Relaxed structures: I4/mcm Hf2Ge(211) on R-3m RbTbS2(0001)

2 cells of Hf2Ge(211) on 6 of RbTbS2(0001), with [01-1] along [1-210]; the film is strained by +0.6% and −3.8% in the plane and +1.0% along its normal. The learned potential PET-MAD placed the film on the substrate, for up to three pairs of terminations. DFT then relaxed up to 6 Å on each side of the interface, with the rest of the substrate held and the rest of the film rigid, and the same atoms of each slab alone.

The interface (20 Ge, 40 Hf, 18 Rb, 36 S and 18 Tb atoms), relaxed in r2SCAN+rVV10:
132
Lattice="-8.1239 0 0 -2.031 -10.5533 0 0 0 50.4" pbc="T T F"
Rb -8.151 -7.052 6.614
Rb -2.058 -3.534 6.614
Rb -4.089 -0.016 6.614
S -6.106 -8.214 8.658
S -2.027 -8.203 8.684
S -8.137 -4.696 8.658
S -4.058 -4.685 8.684
S -6.089 -1.168 8.684
S -2.044 -1.178 8.658
Tb -4.05 -9.374 10.108
Tb -6.081 -5.857 10.108
Tb -8.112 -2.339 10.108
Tb -8.148 -9.392 10.153
Tb -2.055 -5.875 10.153
Tb -4.086 -2.357 10.153
S -6.081 -10.543 11.61
S -8.112 -7.026 11.61
S -4.079 -7.043 11.609
S -6.11 -3.525 11.609
S -2.019 -3.508 11.61
S -0.018 -0.007 11.609
Rb -6.093 -8.208 13.916
Rb -2.031 -8.208 13.916
Rb -8.124 -4.69 13.916
Rb -4.062 -4.69 13.916
Rb -6.093 -1.173 13.916
Rb -2.031 -1.173 13.916
S -8.124 -9.381 16.243
S -4.062 -9.381 16.243
S -6.093 -5.863 16.243
S -2.031 -5.863 16.243
S -8.124 -2.345 16.243
S -4.062 -2.345 16.243
Tb -8.124 -7.035 17.721
Tb -4.062 -7.035 17.721
Tb -6.093 -3.518 17.721
Tb -2.031 -3.518 17.721
Tb -4.062 0 17.721
Tb 0 0 17.721
S -6.093 -8.208 19.199
S -2.031 -8.208 19.199
S -8.124 -4.69 19.199
S -4.062 -4.69 19.199
S -6.093 -1.173 19.199
S -2.031 -1.173 19.199
Rb -8.124 -9.381 21.526
Rb -4.062 -9.381 21.526
Rb -6.093 -5.863 21.526
Rb -2.031 -5.863 21.526
Rb -8.124 -2.345 21.526
Rb -4.062 -2.345 21.526
S -2.03 -10.54 23.837
S -8.149 -7.038 23.829
S -4.059 -7.021 23.84
S -6.08 -3.512 23.836
S -2.052 -3.521 23.839
S -4.07 -0.004 23.826
Tb -6.09 -8.194 25.309
Tb -8.115 -4.681 25.307
Tb -6.107 -1.177 25.337
Tb -2.024 -1.156 25.32
Tb -2.069 -8.211 25.355
Tb -4.086 -4.694 25.37
S -8.135 -9.369 26.755
S -4.096 -9.381 26.795
S -6.118 -5.87 26.774
S -2.027 -5.845 26.799
S -8.123 -2.339 26.752
S -4.053 -2.331 26.808
Rb -6.225 -10.528 28.914
Rb -8.143 -7.059 28.894
Rb -1.915 -3.464 28.897
Ge -8.997 -9.965 31.828
Ge -7.981 -4.705 31.844
Hf -5.052 -7.74 32.373
Hf -4.052 -2.488 32.398
Hf -2.491 -5.446 32.636
Hf -1.478 -0.161 32.609
Hf -7.056 -1.99 32.726
Hf -8.06 -7.274 32.771
Hf -6.587 -10.135 33.081
Ge -2.452 -8.203 33.139
Hf -5.582 -4.865 33.089
Ge -1.443 -2.928 33.139
Ge -4.018 -6.585 34.622
Ge -3 -1.305 34.617
Hf -9.114 -9.903 34.804
Hf -8.102 -4.627 34.809
Hf -6.555 -7.531 35.183
Hf -5.549 -2.253 35.172
Hf -4.056 -9.292 35.276
Hf -3.045 -4.013 35.281
Hf -1.512 -6.928 35.603
Hf -0.495 -1.65 35.597
Ge -6.59 -10.253 35.891
Ge -5.576 -4.974 35.895
Ge -8.15 -8.66 37.182
Ge -7.134 -3.383 37.182
Hf -4.081 -6.707 37.425
Hf -3.066 -1.431 37.425
Hf -2.559 -9.59 37.749
Hf -1.543 -4.313 37.749
Hf -7.157 -6.106 37.902
Hf -6.141 -0.83 37.902
Hf -5.641 -8.992 38.225
Hf -4.625 -3.715 38.225
Ge -1.568 -7.038 38.467
Ge -0.552 -1.762 38.467
Ge -3.125 -5.454 39.756
Ge -2.11 -0.177 39.756
Hf -8.198 -8.764 40.046
Hf -7.183 -3.487 40.046
Hf -5.666 -6.396 40.362
Hf -4.651 -1.119 40.362
Hf -3.148 -8.18 40.48
Hf -2.133 -2.903 40.48
Hf -8.718 -5.78 40.819
Hf -7.702 -0.503 40.819
Ge -5.689 -9.117 41.03
Ge -4.674 -3.84 41.03
Ge -7.269 -7.498 42.507
Ge -6.254 -2.221 42.507
Hf -3.119 -5.59 42.569
Hf -2.104 -0.313 42.569
Hf -1.656 -8.443 42.901
Hf -0.64 -3.167 42.901
Hf -7.229 -10.284 43.003
Hf -6.213 -5.007 43.003
Hf -4.686 -7.925 43.287
Hf -3.67 -2.648 43.287
Ge -8.806 -5.784 43.8
Ge -7.79 -0.507 43.8

The strained slab of I4/mcm Hf2Ge(211) alone (20 Ge and 40 Hf atoms), relaxed in r2SCAN+rVV10:
60
Lattice="-8.1239 0 0 -2.031 -10.5533 0 0 0 25.6" pbc="T T F"
Ge -9.003 -9.962 6.814
Ge -7.987 -4.686 6.814
Hf -5.064 -7.748 7.347
Hf -4.049 -2.471 7.347
Hf -2.497 -5.437 7.592
Hf -1.481 -0.16 7.592
Hf -8.075 -7.265 7.713
Hf -7.059 -1.988 7.713
Hf -6.599 -10.132 8.067
Ge -2.459 -8.205 8.125
Hf -5.584 -4.856 8.067
Ge -1.443 -2.928 8.125
Ge -4.023 -6.583 9.592
Ge -3.008 -1.306 9.592
Hf -9.121 -9.904 9.788
Hf -8.105 -4.627 9.788
Hf -6.566 -7.531 10.15
Hf -5.551 -2.254 10.15
Hf -4.062 -9.29 10.254
Hf -3.046 -4.014 10.254
Hf -1.517 -6.927 10.579
Hf -0.502 -1.65 10.579
Ge -6.595 -10.253 10.869
Ge -5.579 -4.977 10.869
Ge -8.154 -8.66 12.158
Ge -7.139 -3.384 12.158
Hf -4.085 -6.708 12.401
Hf -3.07 -1.431 12.401
Hf -2.563 -9.59 12.725
Hf -1.548 -4.314 12.725
Hf -7.161 -6.107 12.878
Hf -6.146 -0.83 12.878
Hf -5.645 -8.992 13.201
Hf -4.63 -3.716 13.201
Ge -1.572 -7.039 13.443
Ge -0.557 -1.762 13.443
Ge -3.13 -5.454 14.733
Ge -2.114 -0.177 14.733
Hf -8.203 -8.764 15.022
Hf -7.187 -3.488 15.022
Hf -5.671 -6.396 15.338
Hf -4.655 -1.12 15.338
Hf -3.153 -8.18 15.457
Hf -2.138 -2.903 15.457
Hf -8.722 -5.78 15.795
Hf -7.707 -0.504 15.795
Ge -5.694 -9.117 16.006
Ge -4.678 -3.841 16.006
Ge -7.274 -7.498 17.483
Hf -3.124 -5.59 17.545
Ge -6.258 -2.222 17.483
Hf -2.108 -0.314 17.545
Hf -1.66 -8.444 17.877
Hf -0.645 -3.167 17.877
Hf -7.233 -10.284 17.979
Hf -6.218 -5.008 17.979
Hf -4.69 -7.926 18.263
Hf -3.675 -2.649 18.263
Ge -8.81 -5.784 18.776
Ge -7.795 -0.507 18.776
